Relaxed point defects in InSbS3 (Cmc21)

Each is one defect in a periodic cell, named by the atoms that it adds and removes. Nearby atoms may have rearranged, and its site needn't be the most stable one. Unless it was free, the lattice is the bulk crystal's, which may come from another functional.

S in place of one In atom (In9S31Sb10, charge +2, atomic moments summing to 0.7 μB), loosely relaxed in r2SCAN+rVV10:
50
Lattice="7.5719 0 -6.5893 5.679 9.521 0 5.679 -9.521 6.5893" pbc="T T T"
S 9.56 4.756 -5.488
S 9.418 -1.63 -4.403
S 11.327 1.472 -4.412
S 11.315 7.869 -4.376
S 7.513 1.193 -3.973
In 11.366 -2.88 -3.301
Sb 9.346 2.744 -3.339
Sb 5.703 2.766 -3.311
Sb 13.266 2.854 -3.342
In 9.465 6.447 -3.288
In 13.234 6.529 -3.263
S 9.553 -4.698 -2.282
S 11.419 4.831 -2.251
S 7.568 4.797 -2.219
S 3.764 -1.456 -1.158
S 17.325 1.607 -1.17
S 11.345 -1.506 -1.063
S 7.51 -1.411 -1.135
S 13.415 1.646 -1.108
S 9.512 1.656 -1.068
S 15.141 -1.476 -1.026
S 5.524 1.675 -1.022
S 13.273 -7.024 -0.357
In 11.427 3.048 -0.133
In 9.561 -6.426 -0.011
Sb 13.236 -3.062 -0.001
Sb 16.98 -2.88 0.018
Sb 9.482 -2.831 -0.002
Sb 5.672 -2.723 -0.026
In 7.542 2.999 -0.042
Sb 7.545 6.671 -0.043
In 3.732 3.103 0.102
S 7.571 -4.905 1.044
S 9.434 4.62 1.046
S 5.713 4.707 1.044
S 11.248 -4.772 1.075
S 9.433 -8.026 2.144
S 11.411 1.593 2.085
S 13.208 -1.776 2.19
S 9.476 -1.612 2.217
S 5.649 -1.464 2.177
S 7.669 1.517 2.165
Sb 7.58 -6.507 3.11
Sb 9.506 3.013 3.09
In 11.31 -3.081 3.322
In 7.535 -2.812 3.334
S 5.716 -4.575 4.032
S 9.411 -4.667 4.364
S 7.363 -7.906 5.465
S 11.383 -1.513 5.478

Sb in place of one S atom (In10S29Sb11, charge -1), relaxed in r2SCAN+rVV10:
50
Lattice="7.5719 0 -6.5893 5.679 9.521 0 5.679 -9.521 6.5893" pbc="T T T"
S 9.468 4.682 -5.603
Sb 7.549 0.919 -4.463
S 9.491 -1.643 -4.373
S 11.399 1.454 -4.419
S 11.31 7.912 -4.317
In 11.392 -3.014 -3.281
Sb 5.628 2.678 -3.312
Sb 9.427 2.705 -3.303
Sb 13.238 2.845 -3.328
In 9.446 6.439 -3.31
In 13.252 6.527 -3.276
S 9.499 -4.62 -2.318
S 7.577 4.859 -2.301
S 11.423 4.92 -2.277
S 3.777 -1.45 -1.154
S 17.014 1.646 -1.152
S 7.576 -1.408 -1.133
S 11.367 -1.431 -1.128
S 15.125 -1.415 -1.102
S 13.271 1.65 -1.076
S 5.661 1.633 -0.989
S 9.507 1.637 -1.005
Sb 7.575 6.702 -0.077
In 9.481 -6.47 -0.008
Sb 5.685 -2.776 -0.046
Sb 9.473 -2.793 -0.023
Sb 13.237 -2.82 -0.021
Sb 17.015 -2.812 -0.045
In 3.773 3.052 0.022
In 7.577 3.061 -0.013
In 11.381 3.078 -0.013
In 13.257 -6.6 0.088
S 9.468 4.705 0.947
S 7.578 -4.824 0.952
S 11.325 -4.836 0.975
S 5.674 4.696 0.98
S 9.409 -8.104 2.104
S 7.575 1.492 2.138
S 11.381 1.491 2.146
S 5.664 -1.577 2.24
S 9.448 -1.588 2.221
S 13.207 -1.636 2.241
Sb 7.578 -6.688 3.237
Sb 9.454 2.85 3.244
In 11.331 -3.05 3.294
In 7.56 -2.96 3.322
S 5.711 -4.624 4.275
S 9.442 -4.553 4.339
S 7.626 -7.881 5.449
S 11.354 -1.44 5.446

In in place of one S atom (In11S29Sb10, charge +1), relaxed in r2SCAN+rVV10:
50
Lattice="7.5719 0 -6.5893 5.679 9.521 0 5.679 -9.521 6.5893" pbc="T T T"
S 9.427 4.662 -5.573
S 9.336 -1.58 -4.387
S 11.431 1.405 -4.374
S 11.425 7.919 -4.392
In 7.517 0.263 -3.441
In 11.328 -2.888 -3.286
Sb 5.616 2.529 -3.344
Sb 9.408 2.484 -3.345
Sb 13.263 2.781 -3.299
In 13.238 6.318 -3.345
In 9.472 6.462 -3.306
S 9.544 -4.608 -2.337
S 11.34 4.849 -2.332
S 7.595 4.889 -2.27
S 7.539 -1.428 -1.273
S 3.761 -1.458 -1.164
S 15.17 -1.35 -1.188
S 11.345 -1.362 -1.107
S 13.294 1.608 -1.064
S 9.511 1.644 -0.986
S 5.601 1.658 -0.998
S 17.118 1.721 -1.016
In 13.253 -6.141 -0.29
Sb 5.623 -2.805 -0.072
Sb 13.292 -2.66 -0.053
Sb 7.528 6.667 -0.139
In 9.481 -6.517 0.042
Sb 9.501 -2.792 -0.047
In 7.564 3.077 -0.02
In 11.403 3.063 0.007
In 3.726 3.061 0.056
S 7.603 -4.89 0.988
S 11.321 -4.789 0.959
S 5.65 4.689 0.974
S 9.476 4.716 0.972
S 7.584 1.471 2.124
S 9.378 -8.173 2.172
S 5.653 -1.584 2.191
S 9.492 -1.614 2.203
S 13.261 -1.609 2.22
S 11.379 1.48 2.158
In 11.377 -3.107 3.248
Sb 9.452 2.856 3.22
Sb 7.572 -6.723 3.266
In 7.593 -2.956 3.263
S 5.702 -4.592 4.183
S 9.497 -4.623 4.332
S 11.339 -1.465 5.377
S 7.502 -7.846 5.604
Sb 9.458 -2.827 6.432

In in place of one S atom (In11S29Sb10, charge +3), loosely relaxed in r2SCAN+rVV10:
50
Lattice="7.5719 0 -6.5893 5.679 9.521 0 5.679 -9.521 6.5893" pbc="T T T"
S 9.45 4.709 -5.595
S 11.407 7.846 -4.488
S 9.305 -1.611 -4.352
S 11.312 1.463 -4.313
In 13.225 6.242 -3.429
In 11.291 -2.966 -3.303
In 7.572 0.245 -3.339
Sb 5.675 2.899 -3.284
Sb 9.526 2.922 -3.273
In 9.415 6.622 -3.346
Sb 13.281 2.709 -3.238
S 11.184 4.741 -2.403
S 9.472 -4.702 -2.329
S 7.59 5.009 -2.284
S 7.476 -1.577 -1.314
S 15.199 -1.395 -1.267
S 3.758 -1.417 -1.169
S 11.326 -1.399 -1.169
S 5.666 1.702 -1.063
S 9.498 1.672 -1.057
S 13.295 1.574 -0.992
S 17.135 1.694 -0.957
In 13.272 -6.148 -0.266
Sb 7.529 6.685 -0.155
Sb 5.555 -2.858 -0.078
Sb 9.491 -2.839 -0.085
Sb 13.284 -2.652 -0.108
In 9.497 -6.528 0.073
In 3.748 3.001 0.107
In 7.587 2.979 0.103
In 11.405 2.954 0.137
S 11.345 -4.759 0.938
S 7.589 -4.904 1.009
S 5.659 4.626 0.979
S 9.468 4.63 0.991
S 5.576 -1.615 2.101
S 9.431 -1.602 2.145
S 13.251 -1.5 2.13
S 7.572 1.38 2.216
S 11.394 1.416 2.245
S 9.548 -8.035 2.277
In 7.534 -2.963 3.158
In 11.376 -2.938 3.192
Sb 7.583 -6.72 3.316
Sb 9.457 2.786 3.298
S 9.664 -4.757 4.203
S 5.72 -4.627 4.168
S 11.355 -1.434 5.37
S 7.523 -7.844 5.64
Sb 9.469 -2.831 6.398

In in place of one S atom (In11S29Sb10, charge -1), loosely relaxed in r2SCAN+rVV10:
50
Lattice="7.5719 0 -6.5893 5.679 9.521 0 5.679 -9.521 6.5893" pbc="T T T"
S 9.543 4.853 -5.595
S 9.368 -1.569 -4.385
S 11.4 1.457 -4.428
S 11.436 7.965 -4.396
In 7.493 0.26 -3.389
Sb 5.653 2.51 -3.378
Sb 9.352 2.466 -3.396
In 9.477 6.442 -3.378
In 13.243 6.353 -3.356
In 11.395 -2.919 -3.339
Sb 13.239 2.822 -3.313
S 9.54 -4.6 -2.335
S 7.592 4.918 -2.267
S 11.357 4.899 -2.311
S 7.519 -1.396 -1.289
S 3.785 -1.432 -1.241
S 11.367 -1.424 -1.153
S 15.129 -1.403 -1.198
S 13.242 1.646 -1.077
S 16.989 1.66 -1.124
S 5.624 1.736 -0.921
S 9.522 1.697 -0.949
Sb 7.535 6.736 -0.187
Sb 13.291 -2.866 -0.095
Sb 5.645 -2.738 -0.117
In 9.465 -6.479 0.003
Sb 9.559 -2.824 -0.039
In 7.589 3.132 -0.006
In 11.384 3.114 0.032
In 3.733 3.155 0.004
In 13.25 -6.904 0.486
S 7.587 -4.837 0.941
S 11.22 -4.669 0.953
S 5.685 4.769 0.983
S 9.471 4.791 0.954
S 9.39 -8.119 2.108
S 5.635 -1.48 2.128
S 7.576 1.54 2.145
S 9.47 -1.596 2.198
S 13.272 -1.645 2.159
S 11.403 1.519 2.2
In 11.374 -3.073 3.213
In 7.529 -2.912 3.219
Sb 7.576 -6.658 3.302
Sb 9.475 2.883 3.294
S 5.731 -4.552 4.152
S 9.482 -4.545 4.352
S 11.396 -1.404 5.304
S 7.626 -7.864 5.5
Sb 9.451 -2.796 6.417

In in place of one S atom (In11S29Sb10, charge -3), relaxed in r2SCAN+rVV10:
50
Lattice="7.5719 0 -6.5893 5.679 9.521 0 5.679 -9.521 6.5893" pbc="T T T"
S 9.473 4.713 -5.61
In 7.523 0.531 -4.402
S 11.367 1.474 -4.382
S 9.458 -1.595 -4.345
S 11.413 8.05 -4.245
In 9.476 6.475 -3.369
In 11.408 -2.976 -3.31
Sb 5.653 2.582 -3.331
Sb 9.281 2.58 -3.313
Sb 13.217 2.862 -3.334
In 13.244 6.499 -3.249
S 9.505 -4.622 -2.301
S 7.588 4.9 -2.27
S 11.418 4.884 -2.249
S 16.992 1.64 -1.219
S 3.778 -1.42 -1.118
S 7.553 -1.391 -1.142
S 11.374 -1.424 -1.125
S 15.104 -1.419 -1.104
S 13.294 1.657 -1.09
S 5.642 1.679 -0.959
S 9.517 1.678 -0.979
Sb 5.688 -2.747 -0.055
Sb 7.573 6.721 -0.105
In 9.516 -6.456 -0.031
Sb 13.217 -2.859 -0.023
Sb 9.498 -2.812 -0.005
Sb 16.981 -2.826 -0.035
In 3.735 3.068 0.035
In 7.567 3.121 -0.034
In 11.407 3.142 -0.048
In 13.301 -6.878 0.271
S 9.466 4.746 0.928
S 7.613 -4.793 0.957
S 11.267 -4.756 1.019
S 5.661 4.749 1.008
S 9.414 -8.16 2.012
S 7.556 1.537 2.098
S 11.403 1.543 2.134
S 9.427 -1.583 2.229
S 13.15 -1.617 2.193
S 5.685 -1.514 2.226
Sb 7.667 -6.732 3.217
Sb 9.47 2.876 3.223
In 11.322 -3.062 3.296
In 7.544 -2.958 3.318
S 5.71 -4.603 4.186
S 9.441 -4.499 4.449
S 7.711 -7.96 5.365
S 11.368 -1.429 5.414

In in place of one S atom (In11S29Sb10, charge +2, atomic moments summing to 0.5 μB), loosely relaxed in r2SCAN+rVV10:
50
Lattice="7.5719 0 -6.5893 5.679 9.521 0 5.679 -9.521 6.5893" pbc="T T T"
S 9.432 4.676 -5.57
S 9.306 -1.587 -4.364
S 11.409 7.877 -4.445
S 11.389 1.432 -4.349
In 7.523 0.25 -3.418
In 13.221 6.281 -3.36
In 11.31 -2.914 -3.282
Sb 5.661 2.708 -3.323
Sb 9.451 2.665 -3.322
Sb 13.279 2.754 -3.277
In 9.448 6.506 -3.316
S 11.273 4.787 -2.377
S 9.52 -4.643 -2.33
S 7.579 4.926 -2.256
S 7.51 -1.479 -1.281
S 3.762 -1.444 -1.168
S 15.181 -1.376 -1.224
S 11.339 -1.367 -1.127
S 9.504 1.65 -1.019
S 13.299 1.599 -1.035
S 5.639 1.679 -1.035
S 17.124 1.712 -0.991
In 13.26 -6.145 -0.279
Sb 5.592 -2.833 -0.074
Sb 9.494 -2.798 -0.062
Sb 13.287 -2.656 -0.073
Sb 7.532 6.674 -0.14
In 9.489 -6.506 0.043
In 7.577 3.048 0.025
In 3.742 3.037 0.073
In 11.404 3.019 0.052
S 7.595 -4.894 1
S 11.333 -4.777 0.958
S 5.652 4.665 0.978
S 9.475 4.68 0.981
S 5.618 -1.606 2.147
S 9.459 -8.084 2.225
S 9.461 -1.607 2.184
S 13.268 -1.57 2.192
S 7.579 1.433 2.157
S 11.387 1.454 2.187
In 7.573 -2.975 3.219
In 11.378 -3.03 3.223
Sb 9.454 2.822 3.25
Sb 7.569 -6.711 3.289
S 5.705 -4.604 4.18
S 9.578 -4.705 4.261
S 11.348 -1.459 5.378
S 7.515 -7.84 5.622
Sb 9.463 -2.834 6.416

In in place of one S atom (In11S29Sb10, charge -2, atomic moments summing to 0.6 μB), loosely relaxed in r2SCAN+rVV10:
50
Lattice="7.5719 0 -6.5893 5.679 9.521 0 5.679 -9.521 6.5893" pbc="T T T"
S 9.512 4.783 -5.588
S 9.412 -1.581 -4.392
S 11.385 1.473 -4.394
S 11.383 7.965 -4.345
In 7.538 0.357 -3.648
In 9.475 6.458 -3.378
Sb 5.682 2.557 -3.336
Sb 9.324 2.602 -3.331
Sb 13.225 2.833 -3.32
In 13.24 6.402 -3.338
S 9.532 -4.6 -2.32
S 7.594 4.924 -2.261
S 11.382 4.898 -2.284
S 7.533 -1.339 -1.314
S 3.793 -1.42 -1.211
S 11.38 -1.438 -1.152
S 15.106 -1.425 -1.174
S 16.963 1.635 -1.167
S 13.249 1.648 -1.083
S 9.525 1.717 -0.953
S 5.62 1.743 -0.92
Sb 7.554 6.736 -0.163
Sb 13.262 -2.911 -0.082
Sb 16.995 -2.808 -0.128
Sb 5.694 -2.695 -0.129
In 9.476 -6.478 0.001
Sb 9.542 -2.812 -0.046
In 3.714 3.113 0.037
In 7.586 3.133 0.003
In 11.398 3.138 0.009
In 13.262 -7.14 0.48
S 9.484 4.789 0.939
S 7.599 -4.823 0.956
S 11.209 -4.677 0.976
S 5.684 4.779 0.991
S 9.406 -8.125 2.084
S 5.665 -1.474 2.146
S 7.578 1.542 2.134
S 13.23 -1.652 2.163
S 9.455 -1.578 2.198
S 11.401 1.524 2.176
In 11.343 -3.064 3.23
In 3.834 -2.935 3.23
In 7.536 -2.926 3.231
Sb 7.604 -6.693 3.275
Sb 9.478 2.888 3.27
S 5.72 -4.558 4.141
S 9.458 -4.522 4.384
S 11.377 -1.417 5.341
S 7.665 -7.927 5.448

In in place of one Sb atom (In11S30Sb9, charge -2), loosely relaxed in r2SCAN+rVV10:
50
Lattice="7.5719 0 -6.5893 5.679 9.521 0 5.679 -9.521 6.5893" pbc="T T T"
S 9.452 4.629 -5.606
S 11.448 1.439 -4.482
S 9.447 -1.688 -4.375
S 7.594 1.401 -4.394
S 11.301 7.963 -4.376
Sb 5.67 2.738 -3.305
Sb 9.467 2.799 -3.298
Sb 13.263 2.815 -3.337
In 13.223 6.52 -3.341
In 9.442 6.56 -3.26
S 9.498 -4.691 -2.303
S 11.365 4.87 -2.31
S 7.627 4.909 -2.223
S 11.353 -1.468 -1.155
S 7.594 -1.438 -1.15
S 15.106 -1.422 -1.156
S 3.811 -1.471 -1.11
S 5.594 1.513 -1.132
S 9.544 1.583 -1.105
S 13.245 1.652 -1.06
S 17.07 1.63 -1.018
Sb 9.453 -2.827 -0.068
Sb 13.252 -2.797 -0.051
In 9.475 -6.497 0.006
Sb 5.649 -2.778 -0.039
Sb 17.063 -2.797 -0.023
In 3.816 3.033 0.002
In 7.547 2.958 -0.016
In 11.33 3.069 0.004
In 7.577 6.607 -0.041
In 13.273 -6.519 0.062
S 7.58 -4.879 0.994
S 11.367 -4.858 0.998
S 5.696 4.75 0.974
S 9.445 4.722 1.013
S 9.426 -8.069 2.149
S 11.354 1.463 2.147
S 5.678 -1.576 2.216
S 9.457 -1.643 2.198
S 13.192 -1.601 2.211
S 7.611 1.401 2.297
In 3.782 -3.02 3.237
Sb 7.535 -6.695 3.263
In 11.36 -3.051 3.312
In 7.569 -2.988 3.301
Sb 9.438 2.841 3.279
S 9.486 -4.679 4.282
S 5.719 -4.614 4.267
S 11.321 -1.521 5.441
S 7.581 -7.898 5.537

In in place of one Sb atom (In11S30Sb9, charge -1, atomic moments summing to 0.6 μB), relaxed in r2SCAN+rVV10:
50
Lattice="7.5719 0 -6.5893 5.679 9.521 0 5.679 -9.521 6.5893" pbc="T T T"
S 9.455 4.64 -5.589
S 9.443 -1.723 -4.389
S 7.589 1.412 -4.414
S 11.376 1.459 -4.434
S 11.326 7.92 -4.382
In 11.346 -3.036 -3.331
Sb 5.679 2.779 -3.306
Sb 9.459 2.807 -3.305
Sb 13.253 2.819 -3.317
In 9.45 6.541 -3.277
In 13.236 6.498 -3.319
S 9.489 -4.699 -2.282
S 11.374 4.862 -2.314
S 7.599 4.943 -2.207
S 11.358 -1.464 -1.154
S 15.132 -1.431 -1.151
S 3.802 -1.486 -1.135
S 7.574 -1.447 -1.144
S 5.643 1.57 -1.082
S 9.522 1.594 -1.072
S 13.252 1.644 -1.057
S 17.06 1.64 -1.045
Sb 9.455 -2.814 -0.055
In 7.568 6.641 -0.063
In 9.473 -6.482 0.006
In 13.275 -6.517 0.045
Sb 5.649 -2.788 -0.042
Sb 13.255 -2.802 -0.046
Sb 17.056 -2.798 -0.045
In 7.57 2.945 0.016
In 3.807 3.044 0.007
In 11.345 3.062 0.01
S 7.575 -4.874 0.995
S 11.373 -4.863 0.999
S 5.72 4.712 0.962
S 9.417 4.707 0.977
S 9.474 -8.062 2.158
S 5.659 -1.595 2.216
S 9.446 -1.627 2.201
S 13.215 -1.608 2.206
S 7.587 1.408 2.232
S 11.366 1.459 2.157
Sb 7.554 -6.697 3.27
In 7.562 -2.995 3.292
In 11.351 -3.024 3.302
Sb 9.444 2.819 3.272
S 9.482 -4.671 4.273
S 5.706 -4.64 4.259
S 11.328 -1.506 5.436
S 7.594 -7.895 5.537
